Relaxed structures: Imma Ca3GeO(121) on Fd-3m Si(110)

1 cell of Ca3GeO(121) on 3 of Si(110), with [1-11] along [1-1-2]; the film is strained by +0.2% and −0.2% in the plane and +0.1% along its normal. The learned potential PET-MAD placed the film on the substrate, for up to three pairs of terminations. DFT then relaxed up to 6 Å on each side of the interface, with the rest of the substrate held and the rest of the film rigid, and the same atoms of each slab alone.

The interface (42 Ca, 14 Ge, 6 H, 14 O and 72 Si atoms), relaxed in r2SCAN+rVV10:
148
Lattice="3.8403 5.431 0 -7.6806 5.431 0 0 0 60.48" pbc="T T F"
H 0.008 2.223 7.295
H -5.749 4.58 7.295
H -1.909 4.58 7.295
H 1.932 4.58 7.295
H -3.832 7.654 7.295
H 0.008 7.654 7.295
Si 0.008 1.355 8.511
Si -5.753 5.451 8.51
Si -1.913 5.451 8.51
Si 1.927 5.451 8.51
Si -3.832 6.786 8.511
Si 0.008 6.786 8.511
Si -3.835 2.723 10.411
Si 0.006 2.723 10.411
Si -5.754 4.077 10.409
Si -1.914 4.077 10.409
Si 1.927 4.077 10.409
Si -3.835 8.154 10.411
Si 0.004 1.359 12.323
Si -5.758 5.435 12.325
Si -1.918 5.435 12.325
Si 1.922 5.435 12.325
Si -3.836 6.79 12.323
Si 0.004 6.79 12.323
Si -3.84 2.716 14.238
Si 0 2.716 14.238
Si -5.76 4.073 14.238
Si -1.92 4.073 14.238
Si 1.92 4.073 14.238
Si -3.84 8.146 14.238
Si 0 1.358 16.158
Si -5.76 5.431 16.158
Si -1.92 5.431 16.158
Si 1.92 5.431 16.158
Si -3.84 6.789 16.158
Si 0 6.789 16.158
Si -3.84 2.716 18.078
Si 0 2.716 18.078
Si -5.76 4.073 18.078
Si -1.92 4.073 18.078
Si 1.92 4.073 18.078
Si -3.84 8.146 18.078
Si 0 1.358 19.998
Si -5.76 5.431 19.998
Si -1.92 5.431 19.998
Si 1.92 5.431 19.998
Si -3.84 6.789 19.998
Si 0 6.789 19.998
Si -3.84 2.716 21.919
Si 0 2.716 21.919
Si -5.76 4.073 21.919
Si -1.92 4.073 21.919
Si 1.92 4.073 21.919
Si -3.84 8.146 21.919
Si 0 1.358 23.839
Si -5.76 5.431 23.839
Si -1.92 5.431 23.839
Si 1.92 5.431 23.839
Si -3.84 6.789 23.839
Si 0 6.789 23.839
Si -0.014 2.724 25.713
Si -1.923 9.487 25.731
Si -3.819 2.724 25.761
Si -1.915 4.107 25.773
Si 1.923 4.052 25.795
Si -3.844 8.13 25.803
Si -0.044 1.35 27.579
Si -5.781 5.476 27.574
Si 0.047 6.646 27.608
Si -1.976 5.419 27.742
Si 1.968 5.323 27.797
Si -3.858 6.83 27.799
Si -3.675 3.199 28.761
Si -0.128 2.692 29.448
Si -5.692 4.033 29.409
Si -1.884 4.147 29.773
Si 1.82 4.016 29.859
Si -3.694 8.133 29.863
Ca -5.911 6.575 30.652
Ca -0.615 6.587 30.745
Ca -1.229 1.432 31.929
Ge -3.321 6.979 32.139
Ge 0.776 4.269 32.184
O -3.268 2.613 32.254
Ca -5.122 4.028 32.305
O -6.966 5.593 32.335
Ca -2.072 4.309 33.286
Ca -4.267 9.584 33.583
Ca -6.128 6.792 33.967
Ca 0.074 6.949 34.063
Ca -3.056 6.97 35.259
O -1.213 5.514 35.364
O -5.036 8.257 35.446
Ge -1.159 1.474 35.5
Ge -5.051 4.167 35.454
Ca 0.629 4.057 35.559
Ca -2.401 4.173 36.933
Ca -3.992 9.718 36.931
Ca -0.319 6.769 37.218
Ca -5.749 6.883 37.215
Ca -1.106 1.573 38.592
O -3.108 2.813 38.738
Ge 0.724 4.172 38.729
O -6.949 5.528 38.738
Ge -3.102 6.885 38.742
Ca -5.112 4.053 38.884
Ca -2.058 4.287 40.258
Ca -4.307 9.605 40.261
Ca -6.065 6.77 40.546
Ca 0.026 6.883 40.543
Ca -3.012 7.004 41.92
Ge -1.168 1.455 42.07
Ge -5.023 4.173 42.057
O -1.175 5.529 42.065
O -5.014 8.245 42.065
Ca 0.663 4.053 42.211
Ca -2.373 4.175 43.588
Ca -3.964 9.719 43.585
Ca -0.291 6.771 43.873
Ca -5.721 6.884 43.87
Ca -1.078 1.574 45.247
O -3.08 2.815 45.392
Ge 0.752 4.173 45.384
O -6.921 5.53 45.392
Ge -3.074 6.886 45.397
Ca -5.084 4.054 45.538
Ca -2.03 4.289 46.913
Ca -4.279 9.607 46.916
Ca -6.037 6.771 47.201
Ca 0.054 6.885 47.197
Ca -2.995 6.987 48.615
Ge -1.141 1.456 48.712
Ge -4.994 4.172 48.703
O -1.124 5.542 48.682
O -5.015 8.227 48.683
Ca 0.695 4.058 48.806
Ca -2.288 4.143 50.133
Ca -3.966 9.722 50.13
Ca -0.198 6.785 50.613
Ca -5.801 6.897 50.618
Ge 0.781 4.145 51.888
Ge -3.034 6.896 51.867
Ca -1.093 1.502 52.023
O -2.897 3.057 52.054
Ca -5.021 4.09 52.096
O -7.069 5.268 52.059
Ca -1.751 4.672 53.242
Ca -4.391 9.104 53.248

The strained slab of Imma Ca3GeO(121) alone (42 Ca, 14 Ge and 14 O atoms), relaxed in r2SCAN+rVV10:
70
Lattice="3.8403 5.431 0 -7.6806 5.431 0 0 0 35.84" pbc="T T F"
Ca -0.58 6.376 6.739
Ca -5.614 7.381 6.739
Ca -1.161 1.494 7.884
O -3.267 2.565 7.935
O -6.779 5.771 7.935
Ca -5.05 4.136 7.957
Ge 0.724 4.159 8.121
Ge -3.1 6.895 8.108
Ca -2.107 4.234 9.378
Ca -4.168 9.581 9.37
Ca -6.054 6.773 9.839
Ca -0.062 6.929 9.836
Ca -3.03 6.971 11.185
Ge -1.178 1.45 11.268
Ge -5.026 4.166 11.253
O -1.201 5.503 11.296
O -4.988 8.256 11.297
Ca 0.688 4.082 11.377
Ca -2.373 4.165 12.788
Ca -3.964 9.709 12.786
Ca -0.29 6.76 13.073
Ca -5.72 6.874 13.07
Ca -1.077 1.564 14.447
O -3.079 2.805 14.593
Ge 0.752 4.163 14.584
O -6.921 5.519 14.593
Ge -3.074 6.876 14.597
Ca -5.083 4.044 14.739
Ca -2.03 4.279 16.113
Ca -4.279 9.596 16.116
Ca -6.037 6.761 16.401
Ca 0.054 6.874 16.398
Ca -2.984 6.995 17.774
Ge -1.14 1.446 17.925
Ge -4.994 4.164 17.912
O -1.146 5.52 17.92
O -4.986 8.236 17.92
Ca 0.691 4.045 18.066
Ca -2.345 4.166 19.443
Ca -3.936 9.71 19.44
Ca -0.262 6.762 19.728
Ca -5.692 6.875 19.725
Ca -1.049 1.565 21.102
O -3.051 2.806 21.247
Ge 0.78 4.165 21.239
O -6.893 5.521 21.247
Ge -3.046 6.878 21.252
Ca -5.055 4.045 21.393
Ca -2.002 4.28 22.768
Ca -4.251 9.598 22.77
Ca -6.009 6.763 23.055
Ca 0.082 6.876 23.052
O -1.095 5.533 24.537
Ca -2.967 6.979 24.47
O -4.986 8.218 24.538
Ge -1.112 1.447 24.567
Ge -4.966 4.163 24.558
Ca 0.723 4.049 24.66
Ca -2.26 4.134 25.988
Ca -3.937 9.713 25.985
Ca -0.17 6.776 26.468
Ca -5.772 6.888 26.473
Ge 0.809 4.136 27.742
Ge -3.005 6.887 27.722
Ca -1.065 1.493 27.878
O -2.868 3.048 27.909
O -7.04 5.259 27.914
Ca -4.993 4.081 27.951
Ca -1.722 4.663 29.096
Ca -4.363 9.095 29.103

The interface (42 Ca, 14 Ge, 6 H, 14 O and 72 Si atoms), relaxed in r2SCAN+rVV10:
148
Lattice="3.8403 5.431 0 -7.6806 5.431 0 0 0 60.48" pbc="T T F"
H 0.008 2.223 7.237
H -5.749 4.58 7.237
H -1.909 4.58 7.237
H 1.932 4.58 7.237
H -3.832 7.654 7.237
H 0.008 7.654 7.237
Si 0.008 1.355 8.454
Si -5.753 5.451 8.453
Si -1.913 5.451 8.453
Si 1.927 5.451 8.453
Si -3.832 6.786 8.454
Si 0.008 6.786 8.454
Si -3.835 2.723 10.354
Si 0.006 2.723 10.354
Si -5.754 4.077 10.352
Si -1.914 4.077 10.352
Si 1.927 4.077 10.352
Si -3.835 8.154 10.354
Si 0.004 1.359 12.266
Si -5.758 5.435 12.267
Si -1.918 5.435 12.267
Si 1.922 5.435 12.267
Si -3.836 6.79 12.266
Si 0.004 6.79 12.266
Si -3.84 2.716 14.181
Si 0 2.716 14.181
Si -5.76 4.073 14.181
Si -1.92 4.073 14.181
Si 1.92 4.073 14.181
Si -3.84 8.146 14.181
Si 0 1.358 16.101
Si -5.76 5.431 16.101
Si -1.92 5.431 16.101
Si 1.92 5.431 16.101
Si -3.84 6.789 16.101
Si 0 6.789 16.101
Si -3.84 2.716 18.021
Si 0 2.716 18.021
Si -5.76 4.073 18.021
Si -1.92 4.073 18.021
Si 1.92 4.073 18.021
Si -3.84 8.146 18.021
Si 0 1.358 19.941
Si -5.76 5.431 19.941
Si -1.92 5.431 19.941
Si 1.92 5.431 19.941
Si -3.84 6.789 19.941
Si 0 6.789 19.941
Si -3.84 2.716 21.861
Si 0 2.716 21.861
Si -5.76 4.073 21.861
Si -1.92 4.073 21.861
Si 1.92 4.073 21.861
Si -3.84 8.146 21.861
Si 0 1.358 23.781
Si -5.76 5.431 23.781
Si -1.92 5.431 23.781
Si 1.92 5.431 23.781
Si -3.84 6.789 23.781
Si 0 6.789 23.781
Si -3.825 2.722 25.705
Si -0.015 2.728 25.654
Si -1.921 4.106 25.716
Si 1.922 4.056 25.74
Si -3.849 8.13 25.749
Si -1.928 9.487 25.674
Si -0.049 1.357 27.521
Si -5.787 5.474 27.519
Si 0.038 6.642 27.552
Si 1.963 5.328 27.744
Si -1.992 5.42 27.682
Si -3.87 6.839 27.752
Si -3.683 3.193 28.704
Si -0.138 2.726 29.37
Si -1.86 9.455 29.356
Si -1.907 4.156 29.721
Si 1.803 4.041 29.821
Si -3.716 8.149 29.827
Ca -5.943 6.569 30.542
Ca -0.712 6.613 30.685
Ca -1.282 1.467 31.811
Ge -3.37 7.046 32.133
O -3.319 2.659 32.189
Ge 0.75 4.304 32.165
Ca -5.173 4.082 32.278
O -7.005 5.658 32.275
Ca -2.155 4.263 33.403
Ca -4.245 9.773 33.725
Ca -6.134 7.008 33.763
Ca 0.003 6.889 33.897
Ca -3.115 7.025 35.229
Ge -1.204 1.551 35.444
Ge -5.059 4.212 35.418
O -1.246 5.59 35.36
O -5.109 8.3 35.441
Ca 0.567 4.111 35.589
Ca -5.973 6.717 36.921
Ca -0.215 7.065 36.918
Ca -2.303 4.464 37.203
Ca -4.22 9.545 37.206
Ca -1.176 1.64 38.58
O -3.18 2.88 38.725
Ge 0.665 4.231 38.717
O -7.02 5.597 38.725
Ge -3.183 6.96 38.73
Ca -5.183 4.121 38.871
Ca -0.217 6.73 40.248
Ca -5.98 7.078 40.245
Ca -2.304 4.128 40.533
Ca -4.227 9.908 40.53
Ca -3.1 7.085 41.907
Ge -5.1 4.245 42.044
Ge -1.267 1.542 42.057
O -1.263 5.611 42.052
O -5.104 8.325 42.053
Ca 0.573 4.135 42.198
Ca -5.981 6.744 43.575
Ca -0.223 7.092 43.573
Ca -2.311 4.491 43.857
Ca -4.228 9.572 43.861
Ca -1.184 1.667 45.234
O -3.188 2.907 45.38
Ge 0.657 4.258 45.372
O -7.028 5.624 45.38
Ge -3.191 6.987 45.385
Ca -5.191 4.148 45.526
Ca -0.224 6.757 46.903
Ca -5.988 7.105 46.9
Ca -2.312 4.155 47.188
Ca -4.235 9.935 47.185
Ca -3.11 7.099 48.583
Ge -1.301 1.573 48.715
Ge -5.132 4.3 48.71
O -1.266 5.623 48.669
O -5.114 8.354 48.673
Ca 0.568 4.151 48.793
Ca -2.393 4.345 50.266
Ca -4.137 9.756 50.262
Ca -5.956 6.933 50.484
Ca -0.278 6.959 50.476
Ge 0.655 4.264 51.862
Ge -3.164 7.008 51.854
Ca -1.213 1.62 52.069
O -2.998 3.196 52.119
O -7.212 5.349 52.124
Ca -5.147 4.194 52.186
Ca -1.82 4.83 53.286
Ca -4.561 9.165 53.296

The strained slab of Imma Ca3GeO(121) alone (42 Ca, 14 Ge and 14 O atoms), relaxed in r2SCAN+rVV10:
70
Lattice="3.8403 5.431 0 -7.6806 5.431 0 0 0 35.84" pbc="T T F"
Ca -0.684 6.374 6.675
Ca -5.64 7.468 6.674
Ca -1.226 1.549 7.794
O -3.352 2.583 7.856
Ca -5.125 4.175 7.892
O -6.832 5.842 7.857
Ge 0.657 4.199 8.114
Ge -3.165 6.939 8.107
Ca -2.226 4.223 9.49
Ca -4.212 9.702 9.48
Ca -6.083 6.894 9.696
Ca -0.161 6.892 9.691
Ge -1.232 1.478 11.242
Ge -5.064 4.204 11.224
Ca -3.102 7.034 11.178
O -1.255 5.58 11.294
O -5.084 8.282 11.293
Ca 0.604 4.127 11.386
Ca -5.965 6.704 12.786
Ca -0.208 7.052 12.783
Ca -2.295 4.451 13.068
Ca -4.212 9.532 13.071
Ca -1.168 1.627 14.445
O -3.172 2.868 14.59
Ge 0.672 4.218 14.582
O -7.012 5.584 14.59
Ge -3.175 6.947 14.595
Ca -5.176 4.108 14.736
Ca -0.209 6.717 16.113
Ca -5.972 7.065 16.11
Ca -2.296 4.115 16.398
Ca -4.219 9.895 16.395
Ca -3.093 7.072 17.772
Ge -1.259 1.529 17.922
Ge -5.092 4.232 17.909
O -1.255 5.598 17.917
O -5.096 8.312 17.918
Ca 0.581 4.122 18.063
Ca -5.973 6.731 19.441
Ca -0.216 7.079 19.438
Ca -2.303 4.478 19.723
Ca -4.22 9.559 19.726
Ca -1.176 1.654 21.099
O -3.18 2.894 21.245
Ge 0.664 4.245 21.237
O -7.02 5.611 21.245
Ge -3.183 6.973 21.25
Ca -5.184 4.135 21.391
Ca -0.217 6.744 22.768
Ca -5.98 7.092 22.765
Ca -4.227 9.922 23.05
Ca -2.304 4.142 23.053
Ca -3.102 7.086 24.448
O -1.259 5.61 24.534
O -5.107 8.341 24.538
Ge -1.293 1.56 24.58
Ge -5.124 4.287 24.575
Ca 0.575 4.138 24.658
Ca -2.385 4.332 26.131
Ca -4.129 9.743 26.127
Ca -5.948 6.92 26.349
Ca -0.27 6.946 26.341
Ge 0.662 4.251 27.727
Ge -3.156 6.995 27.719
Ca -1.205 1.607 27.934
O -2.991 3.183 27.984
O -7.205 5.336 27.989
Ca -5.139 4.181 28.051
Ca -1.812 4.817 29.151
Ca -4.554 9.152 29.161
